Relaxed structures from a DFT study of these cases:
- a 2-atom Ag cluster on bare monoclinic HfO2(-111)
- a single Ag adatom on bare monoclinic HfO2(-111)
- a 3-atom Ag cluster on bare monoclinic HfO2(-111)
- a 4-atom Ag cluster on bare monoclinic HfO2(-111)
- a 5-atom Ag cluster on bare monoclinic HfO2(-111)
- a 6-atom Ag cluster on bare monoclinic HfO2(-111)

They can include metastable forms and reference structures, such as a clean host or a free molecule. Learned potentials proposed many of the starting structures, and made any amorphous part.

A slab (Ag3Hf36O72, net moment 1 μB), relaxed in r2SCAN+rVV10 with the first 36 atoms held:
111
Lattice="11.8704 0 0 -4.9449 11.0328 0 0 0 27.3" pbc="T T F"
O 7.924 3.174 2
O 2.319 6.852 2
O -3.286 10.529 2
O 10.59 0.416 2.448
O 4.985 4.093 2.448
O -0.62 7.771 2.448
O 4.385 0.5 2.553
O -1.22 4.177 2.553
O 5.045 7.855 2.553
O 8.164 0.628 2.949
Hf 9.442 2.306 2.904
O 2.559 4.306 2.949
Hf 3.837 5.984 2.904
O -3.046 7.983 2.949
Hf -1.768 9.662 2.904
O 1.771 1.988 3.136
O 8.036 5.665 3.136
O 2.431 9.343 3.136
Hf 3.79 2.556 3.16
Hf -1.815 6.234 3.16
Hf 4.451 9.911 3.16
Hf 6.25 0.095 3.445
Hf 0.579 0.316 3.425
Hf 0.645 3.772 3.445
Hf 6.844 3.994 3.425
Hf 6.91 7.45 3.445
Hf 1.239 7.671 3.425
O 5.826 2.098 3.943
O 0.221 5.776 3.943
O 6.486 9.454 3.943
O -0.571 2.208 4.154
O 5.695 5.886 4.154
O 0.09 9.564 4.154
O 8.513 3.06 4.492
O 2.908 6.738 4.492
O -2.697 10.416 4.492
O 3.739 2.893 5.132
O -1.871 6.576 5.134
O 4.4 10.253 5.125
O 6.632 0.183 5.496
O 1.031 3.858 5.499
O 7.297 7.527 5.5
O 0.228 0.266 5.736
O 6.5 3.944 5.732
O 0.887 7.617 5.735
Hf 5.483 2.024 6.033
Hf -0.122 5.706 6.031
Hf 6.157 9.38 6.037
O 4.215 0.432 6.202
O -1.39 4.107 6.183
O 4.883 7.78 6.202
Hf -0.285 2.242 6.28
Hf 5.973 5.917 6.273
Hf 0.373 9.6 6.278
Hf 8.546 3.536 6.49
Hf 2.935 7.217 6.494
Hf -2.677 10.885 6.509
O 9.644 1.675 6.595
O 4.031 5.348 6.567
O -1.562 9.028 6.585
Hf 8.369 0.073 6.732
Hf 2.766 3.753 6.742
Hf -2.84 7.45 6.755
O 1.763 1.837 7.048
O 2.42 9.192 7.039
O 8.023 5.516 7.061
O 7.225 1.927 7.274
O 1.617 5.599 7.279
O -3.982 9.279 7.271
O 4.523 2.895 7.645
O -1.099 6.553 7.644
O 5.14 10.215 7.621
O -0.236 2.772 8.278
O 5.998 6.359 8.297
O 0.426 10.109 8.278
O 8.821 3.59 8.62
O 3.239 7.243 8.612
O -2.378 10.931 8.642
O 8.04 0.009 8.83
O 2.441 3.684 8.835
O -3.192 7.362 8.847
Hf 1.418 1.778 9.342
Hf 7.61 2.012 9.325
Hf 7.708 5.442 9.297
Hf 2.008 5.681 9.331
Hf 2.063 9.153 9.348
O 0.166 0.141 9.447
Hf -3.581 9.379 9.4
Hf 4.474 3.234 9.615
Hf -1.122 6.9 9.611
O 0.902 7.465 9.608
Hf 5.12 10.582 9.583
O 6.498 3.81 9.666
O 5.705 1.488 9.83
Hf 5.044 7.167 9.843
O 6.333 8.824 9.773
Hf -1.175 3.467 9.879
O 0.109 5.147 9.874
Hf -0.528 10.835 9.876
O -1.598 8.905 10.087
O 9.473 1.614 10.212
O 3.876 5.3 10.238
O 3.288 1.709 10.321
O -2.342 5.358 10.331
O 3.928 9.025 10.318
O 0.324 2.568 10.781
O 6.618 6.313 10.802
O 1.002 9.972 10.781
Ag 7.837 7.511 12.12
Ag -3.287 10.115 12.253
Ag -2.297 8.223 13.917

A slab (Ag3Hf36O72, net moment 1 μB), relaxed in r2SCAN+rVV10 with the first 36 atoms held:
111
Lattice="11.8704 0 0 -4.9449 11.0328 0 0 0 27.3" pbc="T T F"
O 7.924 3.174 2
O 2.319 6.852 2
O -3.286 10.529 2
O 10.59 0.416 2.448
O 4.985 4.093 2.448
O -0.62 7.771 2.448
O 4.385 0.5 2.553
O -1.22 4.177 2.553
O 5.045 7.855 2.553
O 8.164 0.628 2.949
Hf 9.442 2.306 2.904
O 2.559 4.306 2.949
Hf 3.837 5.984 2.904
O -3.046 7.983 2.949
Hf -1.768 9.662 2.904
O 1.771 1.988 3.136
O 8.036 5.665 3.136
O 2.431 9.343 3.136
Hf 3.79 2.556 3.16
Hf -1.815 6.234 3.16
Hf 4.451 9.911 3.16
Hf 6.25 0.095 3.445
Hf 0.579 0.316 3.425
Hf 0.645 3.772 3.445
Hf 6.844 3.994 3.425
Hf 6.91 7.45 3.445
Hf 1.239 7.671 3.425
O 5.826 2.098 3.943
O 0.221 5.776 3.943
O 6.486 9.454 3.943
O -0.571 2.208 4.154
O 5.695 5.886 4.154
O 0.09 9.564 4.154
O 8.513 3.06 4.492
O 2.908 6.738 4.492
O -2.697 10.416 4.492
O 3.737 2.898 5.126
O -1.867 6.572 5.133
O 4.393 10.254 5.134
O 6.64 0.172 5.5
O 1.03 3.861 5.496
O 7.299 7.536 5.498
O 0.224 0.262 5.734
O 6.489 3.943 5.735
O 0.891 7.622 5.731
Hf 5.494 2.023 6.037
Hf -0.124 5.701 6.033
Hf 6.141 9.383 6.031
O 4.218 0.423 6.201
O -1.394 4.108 6.202
O 4.872 7.784 6.186
Hf -0.287 2.248 6.28
Hf 5.982 5.921 6.281
Hf 0.369 9.597 6.274
Hf 8.53 3.527 6.51
Hf 2.937 7.211 6.491
Hf -2.674 10.891 6.495
O 9.649 1.674 6.58
O 4.041 5.354 6.593
O -1.572 9.027 6.567
Hf 2.763 3.752 6.735
Hf -2.839 7.433 6.744
Hf 8.369 0.096 6.756
O 1.761 1.838 7.038
O 8.031 5.514 7.048
O 2.421 9.194 7.061
O 7.223 1.925 7.274
O 1.615 5.606 7.278
O -3.994 9.277 7.283
O 4.48 2.862 7.62
O -1.08 6.576 7.643
O 5.167 10.232 7.642
O -0.241 2.747 8.284
O 6.027 6.446 8.281
O 0.388 10.033 8.301
O 8.836 3.57 8.641
O 3.217 7.265 8.621
O -2.366 10.916 8.611
O 8.015 0.007 8.849
O 2.429 3.686 8.832
O -3.168 7.36 8.836
Hf 1.399 1.794 9.346
Hf 7.682 5.452 9.342
Hf 2.004 5.69 9.33
Hf 2.101 9.119 9.299
Hf -3.598 9.358 9.335
Hf 7.629 2.023 9.403
O 6.426 3.816 9.454
O 0.237 0.106 9.618
Hf 4.455 3.225 9.584
Hf -1.133 6.909 9.615
Hf 5.14 10.573 9.609
O 0.89 7.486 9.675
O 5.674 1.467 9.772
O 0.098 5.163 9.825
Hf -0.565 10.845 9.846
Hf -1.191 3.479 9.884
Hf 5.089 7.144 9.882
O 6.374 8.822 9.872
O 9.608 1.542 10.1
O 3.869 5.288 10.214
O -1.728 8.974 10.238
O 3.263 1.669 10.322
O -2.321 5.388 10.327
O 3.919 9.037 10.338
O 0.343 2.616 10.78
O 6.586 6.241 10.781
O 1.009 9.988 10.803
Ag 7.065 0.194 12.174
Ag 7.942 2.761 12.261
Ag 8.438 0.983 14.239

A slab (Ag3Hf36O72, net moment 1 μB), relaxed in r2SCAN+rVV10 with the first 36 atoms held:
111
Lattice="11.8704 0 0 -4.9449 11.0328 0 0 0 27.3" pbc="T T F"
O 7.924 3.174 2
O 2.319 6.852 2
O -3.286 10.529 2
O 10.59 0.416 2.448
O 4.985 4.093 2.448
O -0.62 7.771 2.448
O 4.385 0.5 2.553
O -1.22 4.177 2.553
O 5.045 7.855 2.553
O 8.164 0.628 2.949
Hf 9.442 2.306 2.904
O 2.559 4.306 2.949
Hf 3.837 5.984 2.904
O -3.046 7.983 2.949
Hf -1.768 9.662 2.904
O 1.771 1.988 3.136
O 8.036 5.665 3.136
O 2.431 9.343 3.136
Hf 3.79 2.556 3.16
Hf -1.815 6.234 3.16
Hf 4.451 9.911 3.16
Hf 6.25 0.095 3.445
Hf 0.579 0.316 3.425
Hf 0.645 3.772 3.445
Hf 6.844 3.994 3.425
Hf 6.91 7.45 3.445
Hf 1.239 7.671 3.425
O 5.826 2.098 3.943
O 0.221 5.776 3.943
O 6.486 9.454 3.943
O -0.571 2.208 4.154
O 5.695 5.886 4.154
O 0.09 9.564 4.154
O 8.513 3.06 4.492
O 2.908 6.738 4.492
O -2.697 10.416 4.492
O 3.734 2.898 5.121
O -1.87 6.561 5.133
O 4.396 10.25 5.13
O 6.636 0.168 5.501
O 1.027 3.865 5.497
O 7.3 7.531 5.497
O 0.225 0.263 5.737
O 6.494 3.946 5.731
O 0.892 7.62 5.728
Hf 5.488 2.027 6.04
Hf -0.118 5.701 6.032
Hf 6.147 9.378 6.028
O 4.224 0.424 6.221
O -1.388 4.109 6.218
O 4.873 7.785 6.179
Hf -0.284 2.244 6.292
Hf 5.976 5.917 6.276
Hf 0.375 9.589 6.276
Hf 8.54 3.522 6.497
Hf 2.936 7.224 6.497
O -1.579 9.026 6.547
Hf -2.675 10.897 6.494
O 9.652 1.666 6.577
O 4.041 5.361 6.595
Hf 8.369 0.081 6.746
Hf 2.765 3.758 6.735
Hf -2.834 7.442 6.734
O 1.762 1.843 7.037
O 8.034 5.506 7.054
O 2.421 9.193 7.062
O 7.246 1.924 7.253
O 1.617 5.611 7.286
O -3.995 9.274 7.279
O 4.469 2.885 7.598
O -1.068 6.595 7.642
O 5.171 10.216 7.642
O -0.258 2.706 8.304
O 6.041 6.47 8.279
O 0.357 9.95 8.308
O 3.231 7.256 8.629
O -2.389 10.911 8.604
O 8.851 3.573 8.654
O 8.006 0.001 8.831
O 2.431 3.684 8.842
O -3.174 7.36 8.822
O 6.432 3.81 9.334
Hf 7.716 5.439 9.284
Hf 2.007 5.694 9.336
Hf -3.602 9.347 9.333
Hf 1.385 1.784 9.351
Hf 7.624 2.016 9.354
Hf 2.072 9.16 9.372
O 0.232 0.087 9.64
O 5.641 1.443 9.553
Hf 4.439 3.211 9.588
Hf -1.123 6.929 9.609
Hf 5.142 10.552 9.604
O 0.91 7.49 9.739
O 0.096 5.166 9.823
Hf -0.576 10.837 9.83
Hf -1.185 3.502 9.927
Hf 5.067 7.135 9.861
O 6.387 8.779 9.901
O 9.586 1.496 10.095
O 3.866 5.295 10.225
O -1.736 8.966 10.234
O 3.269 1.653 10.319
O -2.324 5.425 10.298
O 3.931 9.026 10.336
O 0.358 2.617 10.791
O 6.544 6.119 10.804
O 1.027 10.121 10.815
Ag 6.307 1.391 12.023
Ag 6.362 4.096 11.953
Ag 8.672 2.771 12.178

A slab (Ag3Hf36O72, net moment 1 μB), relaxed in r2SCAN+rVV10 with the first 36 atoms held:
111
Lattice="11.8704 0 0 -4.9449 11.0328 0 0 0 27.3" pbc="T T F"
O 7.924 3.174 2
O 2.319 6.852 2
O -3.286 10.529 2
O 10.59 0.416 2.448
O 4.985 4.093 2.448
O -0.62 7.771 2.448
O 4.385 0.5 2.553
O -1.22 4.177 2.553
O 5.045 7.855 2.553
O 8.164 0.628 2.949
Hf 9.442 2.306 2.904
O 2.559 4.306 2.949
Hf 3.837 5.984 2.904
O -3.046 7.983 2.949
Hf -1.768 9.662 2.904
O 1.771 1.988 3.136
O 8.036 5.665 3.136
O 2.431 9.343 3.136
Hf 3.79 2.556 3.16
Hf -1.815 6.234 3.16
Hf 4.451 9.911 3.16
Hf 6.25 0.095 3.445
Hf 0.579 0.316 3.425
Hf 0.645 3.772 3.445
Hf 6.844 3.994 3.425
Hf 6.91 7.45 3.445
Hf 1.239 7.671 3.425
O 5.826 2.098 3.943
O 0.221 5.776 3.943
O 6.486 9.454 3.943
O -0.571 2.208 4.154
O 5.695 5.886 4.154
O 0.09 9.564 4.154
O 8.513 3.06 4.492
O 2.908 6.738 4.492
O -2.697 10.416 4.492
O 3.735 2.884 5.133
O -1.869 6.573 5.13
O 4.394 10.254 5.122
O 6.632 0.188 5.497
O 1.035 3.853 5.497
O 7.296 7.524 5.501
O 0.229 0.269 5.731
O 6.496 3.943 5.728
O 0.884 7.618 5.737
Hf 5.488 2.023 6.032
Hf -0.118 5.7 6.027
Hf 6.148 9.383 6.04
O 4.217 0.432 6.217
O -1.392 4.107 6.178
O 4.884 7.779 6.219
Hf -0.29 2.239 6.276
Hf 5.98 5.912 6.276
Hf 0.377 9.6 6.291
Hf 8.541 3.546 6.497
O 4.027 5.349 6.548
Hf 2.93 7.22 6.494
Hf -2.67 10.878 6.497
O 9.646 1.683 6.595
O -1.559 9.021 6.577
Hf 8.37 0.08 6.735
Hf 2.771 3.765 6.734
Hf -2.841 7.436 6.746
O 2.422 9.198 7.037
O 1.769 1.829 7.054
O 8.026 5.516 7.062
O 7.222 1.933 7.286
O 1.611 5.596 7.278
O -3.965 9.279 7.253
O 4.537 2.917 7.642
O -1.094 6.539 7.642
O 5.129 10.24 7.599
O -0.224 2.793 8.279
O 5.963 6.275 8.308
O 0.403 10.063 8.303
O 8.836 3.578 8.629
O 3.216 7.235 8.604
O -2.359 10.929 8.654
O 8.036 0.007 8.842
O 2.432 3.683 8.822
O -3.204 7.357 8.831
O 0.167 0.134 9.336
Hf 1.451 1.762 9.284
Hf 7.613 2.017 9.336
Hf 2.003 5.67 9.332
Hf 7.677 5.483 9.372
Hf 2.046 9.139 9.351
Hf -3.585 9.371 9.354
Hf 4.483 3.251 9.609
Hf -1.123 6.874 9.603
O 0.892 7.443 9.639
O 6.303 8.799 9.559
Hf 5.099 10.567 9.588
O 6.514 3.813 9.736
O 5.701 1.489 9.822
Hf 5.03 7.159 9.831
Hf -1.198 3.459 9.861
O 0.121 5.102 9.9
Hf -0.524 10.857 9.925
O -1.624 8.853 10.096
O 9.472 1.618 10.225
O 3.869 5.289 10.234
O 3.282 1.747 10.298
O -2.334 5.349 10.336
O 3.929 9.009 10.319
O 0.279 2.444 10.804
O 6.631 6.441 10.815
O 1.017 9.972 10.791
Ag 0.095 0.427 11.957
Ag 6.964 8.756 12.028
Ag -2.541 10.128 12.178

A slab (Ag3Hf36O72, net moment 1 μB), relaxed in r2SCAN+rVV10 with the first 36 atoms held:
111
Lattice="11.8704 0 0 -4.9449 11.0328 0 0 0 27.3" pbc="T T F"
O 7.924 3.174 2
O 2.319 6.852 2
O -3.286 10.529 2
O 10.59 0.416 2.448
O 4.985 4.093 2.448
O -0.62 7.771 2.448
O 4.385 0.5 2.553
O -1.22 4.177 2.553
O 5.045 7.855 2.553
O 8.164 0.628 2.949
Hf 9.442 2.306 2.904
O 2.559 4.306 2.949
Hf 3.837 5.984 2.904
O -3.046 7.983 2.949
Hf -1.768 9.662 2.904
O 1.771 1.988 3.136
O 8.036 5.665 3.136
O 2.431 9.343 3.136
Hf 3.79 2.556 3.16
Hf -1.815 6.234 3.16
Hf 4.451 9.911 3.16
Hf 6.25 0.095 3.445
Hf 0.579 0.316 3.425
Hf 0.645 3.772 3.445
Hf 6.844 3.994 3.425
Hf 6.91 7.45 3.445
Hf 1.239 7.671 3.425
O 5.826 2.098 3.943
O 0.221 5.776 3.943
O 6.486 9.454 3.943
O -0.571 2.208 4.154
O 5.695 5.886 4.154
O 0.09 9.564 4.154
O 8.513 3.06 4.492
O 2.908 6.738 4.492
O -2.697 10.416 4.492
O 3.74 2.899 5.131
O -1.87 6.58 5.131
O 4.399 10.259 5.123
O 6.635 0.185 5.496
O 1.035 3.859 5.497
O 7.3 7.527 5.499
O 0.224 0.268 5.734
O 6.498 3.946 5.731
O 0.885 7.62 5.735
Hf 5.484 2.023 6.032
Hf -0.121 5.705 6.029
Hf 6.156 9.378 6.035
O 4.211 0.433 6.191
O -1.393 4.108 6.174
O 4.878 7.781 6.188
Hf -0.282 2.243 6.28
Hf 5.975 5.918 6.273
Hf 0.374 9.602 6.279
Hf 8.545 3.54 6.491
Hf 2.933 7.221 6.493
Hf -2.678 10.888 6.507
O 9.65 1.676 6.604
O 4.037 5.349 6.573
O -1.558 9.029 6.587
Hf 8.369 0.077 6.731
Hf 2.767 3.757 6.741
Hf -2.84 7.454 6.751
O 1.768 1.838 7.046
O 2.421 9.195 7.037
O 8.029 5.517 7.061
O 7.224 1.931 7.276
O 1.617 5.6 7.279
O -3.982 9.281 7.266
O 4.525 2.89 7.645
O -1.1 6.546 7.639
O 5.136 10.206 7.619
O -0.225 2.797 8.273
O 6.004 6.38 8.294
O 0.426 10.125 8.28
O 8.832 3.593 8.622
O 3.249 7.243 8.607
O -2.362 10.93 8.636
O 8.039 0.016 8.829
O 2.443 3.688 8.835
O -3.191 7.37 8.842
Hf 1.426 1.778 9.338
Hf 7.615 2.017 9.325
Hf 7.717 5.452 9.302
Hf 2.015 5.683 9.327
Hf 2.066 9.158 9.345
O 0.162 0.149 9.404
Hf -3.568 9.385 9.394
Hf 4.481 3.24 9.611
Hf -1.115 6.901 9.6
O 0.904 7.469 9.587
Hf 5.121 10.591 9.577
O 6.5 3.822 9.654
O 5.714 1.496 9.847
Hf 5.045 7.174 9.839
O 6.345 8.839 9.794
Hf -1.167 3.474 9.875
O 0.123 5.151 9.891
Hf -0.526 10.841 9.885
O -1.591 8.893 10.091
O 9.481 1.616 10.209
O 3.888 5.306 10.233
O 3.292 1.718 10.322
O -2.335 5.366 10.33
O 3.931 9.03 10.313
O 0.326 2.555 10.777
O 6.629 6.327 10.803
O 1.006 9.968 10.78
Ag 7.632 7.745 12.105
Ag -3.263 10.286 12.17
Ag -3.165 8.644 14.305

A slab (Ag3Hf36O72, net moment 1 μB), relaxed in r2SCAN+rVV10 with the first 36 atoms held:
111
Lattice="11.8704 0 0 -4.9449 11.0328 0 0 0 27.3" pbc="T T F"
O 7.924 3.174 2
O 2.319 6.852 2
O -3.286 10.529 2
O 10.59 0.416 2.448
O 4.985 4.093 2.448
O -0.62 7.771 2.448
O 4.385 0.5 2.553
O -1.22 4.177 2.553
O 5.045 7.855 2.553
O 8.164 0.628 2.949
Hf 9.442 2.306 2.904
O 2.559 4.306 2.949
Hf 3.837 5.984 2.904
O -3.046 7.983 2.949
Hf -1.768 9.662 2.904
O 1.771 1.988 3.136
O 8.036 5.665 3.136
O 2.431 9.343 3.136
Hf 3.79 2.556 3.16
Hf -1.815 6.234 3.16
Hf 4.451 9.911 3.16
Hf 6.25 0.095 3.445
Hf 0.579 0.316 3.425
Hf 0.645 3.772 3.445
Hf 6.844 3.994 3.425
Hf 6.91 7.45 3.445
Hf 1.239 7.671 3.425
O 5.826 2.098 3.943
O 0.221 5.776 3.943
O 6.486 9.454 3.943
O -0.571 2.208 4.154
O 5.695 5.886 4.154
O 0.09 9.564 4.154
O 8.513 3.06 4.492
O 2.908 6.738 4.492
O -2.697 10.416 4.492
O 3.74 2.9 5.13
O -1.871 6.583 5.134
O 4.398 10.252 5.125
O 6.636 0.182 5.493
O 1.033 3.861 5.497
O 7.303 7.53 5.502
O 0.224 0.264 5.736
O 6.497 3.946 5.733
O 0.885 7.619 5.735
Hf 5.483 2.022 6.032
Hf -0.124 5.706 6.033
Hf 6.156 9.377 6.036
O 4.208 0.435 6.186
O -1.394 4.107 6.178
O 4.88 7.78 6.197
Hf -0.286 2.244 6.276
Hf 5.977 5.92 6.275
Hf 0.376 9.601 6.274
Hf 8.542 3.537 6.49
Hf 2.934 7.217 6.496
Hf -2.678 10.891 6.504
O 9.645 1.672 6.591
O 4.037 5.349 6.573
O -1.556 9.034 6.596
Hf 8.367 0.074 6.733
Hf 2.767 3.758 6.737
Hf -2.832 7.448 6.764
O 1.765 1.843 7.036
O 2.425 9.189 7.041
O 8.026 5.518 7.063
O 7.22 1.923 7.274
O 1.617 5.601 7.279
O -3.982 9.28 7.279
O 4.524 2.89 7.646
O -1.101 6.542 7.647
O 5.142 10.219 7.62
O -0.237 2.772 8.274
O 5.992 6.361 8.301
O 0.461 10.165 8.26
O 8.825 3.575 8.607
O 3.245 7.244 8.615
O -2.388 10.958 8.637
O 8.04 0.011 8.835
O 2.439 3.688 8.83
O -3.195 7.359 8.859
Hf 1.42 1.785 9.329
Hf 7.618 2.015 9.324
Hf 7.707 5.444 9.304
Hf 2.01 5.681 9.329
Hf 2.06 9.153 9.35
Hf -3.586 9.384 9.386
O 0.165 0.141 9.463
Hf 4.476 3.245 9.614
Hf -1.12 6.883 9.633
O 0.899 7.466 9.588
Hf 5.114 10.582 9.582
O 6.497 3.817 9.656
O 5.719 1.502 9.849
O 6.327 8.827 9.754
Hf -0.524 10.871 9.839
Hf -1.178 3.461 9.878
O 0.118 5.142 9.872
Hf 5.049 7.167 9.85
O -1.556 8.94 9.966
O 9.479 1.614 10.218
O 3.883 5.294 10.236
O 3.288 1.719 10.319
O -2.344 5.318 10.311
O 3.918 9.032 10.328
O 0.329 2.56 10.778
O 6.63 6.327 10.813
O 0.962 9.952 10.784
Ag 7.96 7.64 11.983
Ag -3.448 10.309 12.214
Ag -1.43 8.437 12.431

A slab (Ag3Hf36O72, net moment 1 μB), relaxed in PBEsol with the first 36 atoms held:
111
Lattice="11.8704 0 0 -4.9449 11.0328 0 0 0 27.3" pbc="T T F"
O 7.924 3.174 2
O 2.319 6.852 2
O -3.286 10.529 2
O 10.59 0.416 2.448
O 4.985 4.093 2.448
O -0.62 7.771 2.448
O 4.385 0.5 2.553
O -1.22 4.177 2.553
O 5.045 7.855 2.553
O 8.164 0.628 2.949
Hf 9.442 2.306 2.904
O 2.559 4.306 2.949
Hf 3.837 5.984 2.904
O -3.046 7.983 2.949
Hf -1.768 9.662 2.904
O 1.771 1.988 3.136
O 8.036 5.665 3.136
O 2.431 9.343 3.136
Hf 3.79 2.556 3.16
Hf -1.815 6.234 3.16
Hf 4.451 9.911 3.16
Hf 6.25 0.095 3.445
Hf 0.579 0.316 3.425
Hf 0.645 3.772 3.445
Hf 6.844 3.994 3.425
Hf 6.91 7.45 3.445
Hf 1.239 7.671 3.425
O 5.826 2.098 3.943
O 0.221 5.776 3.943
O 6.486 9.454 3.943
O -0.571 2.208 4.154
O 5.695 5.886 4.154
O 0.09 9.564 4.154
O 8.513 3.06 4.492
O 2.908 6.738 4.492
O -2.697 10.416 4.492
O 3.733 2.881 5.132
O -1.871 6.569 5.13
O 4.393 10.25 5.122
O 6.63 0.188 5.495
O 1.032 3.854 5.495
O 7.293 7.524 5.499
O 0.23 0.267 5.727
O 6.498 3.941 5.724
O 0.886 7.616 5.733
Hf 5.484 2.018 6.026
Hf -0.122 5.696 6.021
Hf 6.144 9.378 6.036
O 4.214 0.428 6.216
O -1.395 4.104 6.179
O 4.88 7.776 6.217
Hf -0.287 2.24 6.274
Hf 5.982 5.914 6.274
Hf 0.378 9.601 6.287
Hf 8.536 3.543 6.495
O 4.027 5.349 6.549
Hf 2.925 7.216 6.494
Hf -2.677 10.873 6.497
O 9.646 1.684 6.594
O -1.558 9.021 6.574
Hf 8.371 0.081 6.739
Hf 2.771 3.765 6.737
Hf -2.841 7.44 6.75
O 2.417 9.197 7.038
O 1.764 1.827 7.054
O 8.021 5.516 7.063
O 7.222 1.929 7.282
O 1.611 5.591 7.276
O -3.965 9.274 7.251
O 4.534 2.914 7.635
O -1.094 6.54 7.635
O 5.126 10.238 7.595
O -0.223 2.796 8.276
O 5.963 6.285 8.302
O 0.401 10.063 8.3
O 8.831 3.579 8.626
O 3.209 7.235 8.606
O -2.361 10.926 8.651
O 8.033 0.005 8.841
O 2.428 3.676 8.822
O -3.202 7.357 8.831
O 0.161 0.129 9.31
Hf 1.448 1.752 9.28
Hf 7.612 2.018 9.33
Hf 2.003 5.668 9.329
Hf 2.041 9.133 9.345
Hf 7.673 5.481 9.365
Hf -3.586 9.373 9.36
Hf 4.48 3.248 9.601
Hf -1.126 6.867 9.596
O 0.888 7.436 9.642
O 6.299 8.796 9.552
Hf 5.093 10.566 9.588
O 6.51 3.811 9.727
O 5.701 1.491 9.831
Hf 5.029 7.158 9.83
Hf -1.203 3.456 9.852
O 0.12 5.099 9.904
Hf -0.524 10.857 9.918
O -1.621 8.85 10.094
O 9.467 1.619 10.215
O 3.868 5.283 10.224
O 3.283 1.74 10.29
O -2.334 5.344 10.322
O 3.926 9.007 10.311
O 0.268 2.433 10.8
O 6.626 6.432 10.808
O 1.011 9.966 10.786
Ag 0.111 0.444 11.914
Ag 6.915 8.806 12.002
Ag -2.561 10.113 12.128

A slab (Ag3Hf36O72, net moment 1 μB), relaxed in rev-vdW-DF2 with the first 36 atoms held:
111
Lattice="11.8704 0 0 -4.9449 11.0328 0 0 0 27.3" pbc="T T F"
O 7.924 3.174 2
O 2.319 6.852 2
O -3.286 10.529 2
O 10.59 0.416 2.448
O 4.985 4.093 2.448
O -0.62 7.771 2.448
O 4.385 0.5 2.553
O -1.22 4.177 2.553
O 5.045 7.855 2.553
O 8.164 0.628 2.949
Hf 9.442 2.306 2.904
O 2.559 4.306 2.949
Hf 3.837 5.984 2.904
O -3.046 7.983 2.949
Hf -1.768 9.662 2.904
O 1.771 1.988 3.136
O 8.036 5.665 3.136
O 2.431 9.343 3.136
Hf 3.79 2.556 3.16
Hf -1.815 6.234 3.16
Hf 4.451 9.911 3.16
Hf 6.25 0.095 3.445
Hf 0.579 0.316 3.425
Hf 0.645 3.772 3.445
Hf 6.844 3.994 3.425
Hf 6.91 7.45 3.445
Hf 1.239 7.671 3.425
O 5.826 2.098 3.943
O 0.221 5.776 3.943
O 6.486 9.454 3.943
O -0.571 2.208 4.154
O 5.695 5.886 4.154
O 0.09 9.564 4.154
O 8.513 3.06 4.492
O 2.908 6.738 4.492
O -2.697 10.416 4.492
O 3.73 2.882 5.146
O -1.874 6.574 5.145
O 4.392 10.255 5.139
O 6.636 0.188 5.51
O 1.037 3.855 5.509
O 7.299 7.532 5.514
O 0.227 0.263 5.75
O 6.492 3.937 5.745
O 0.882 7.615 5.754
Hf 5.484 2.021 6.047
Hf -0.123 5.7 6.042
Hf 6.145 9.38 6.057
O 4.21 0.427 6.236
O -1.398 4.104 6.197
O 4.876 7.777 6.227
Hf -0.288 2.242 6.297
Hf 5.982 5.916 6.296
Hf 0.378 9.602 6.314
Hf 8.532 3.537 6.516
Hf 2.923 7.212 6.516
Hf -2.679 10.868 6.52
O 9.646 1.675 6.615
O 4.028 5.344 6.573
O -1.563 9.018 6.599
Hf 8.371 0.07 6.77
Hf 2.769 3.758 6.764
Hf -2.845 7.43 6.78
O 1.762 1.824 7.086
O 8.021 5.512 7.081
O 2.418 9.194 7.066
O 7.215 1.92 7.32
O 1.604 5.589 7.312
O -3.979 9.271 7.306
O 4.533 2.9 7.678
O -1.093 6.534 7.678
O 5.136 10.219 7.652
O -0.236 2.785 8.317
O 5.964 6.307 8.337
O 0.393 10.054 8.344
O 3.217 7.233 8.641
O 8.834 3.572 8.658
O -2.362 10.927 8.69
O 2.427 3.674 8.863
O -3.204 7.349 8.878
O 3.089 11.031 8.888
Hf 1.442 1.757 9.331
O 0.163 0.131 9.418
Hf 7.606 2.009 9.38
Hf 7.665 5.476 9.419
Hf 2 5.668 9.377
Hf 2.043 9.133 9.404
Hf -3.588 9.366 9.418
Hf 4.472 3.24 9.658
Hf -1.133 6.868 9.654
O 0.885 7.44 9.696
O 6.317 8.796 9.696
Hf 5.095 10.563 9.657
O 6.5 3.798 9.761
O 5.694 1.477 9.887
Hf -1.215 3.464 9.906
O 0.113 5.102 9.946
Hf 5.031 7.143 9.901
Hf -0.534 10.844 9.98
O -1.639 8.853 10.176
O 9.463 1.617 10.292
O 3.857 5.278 10.297
O 3.269 1.734 10.37
O -2.343 5.338 10.397
O 3.919 9 10.389
O 0.287 2.481 10.862
O 6.608 6.369 10.864
O 1.012 9.961 10.856
Ag 0.046 0.619 12.129
Ag 6.806 8.993 12.275
Ag -2.594 10.222 12.269
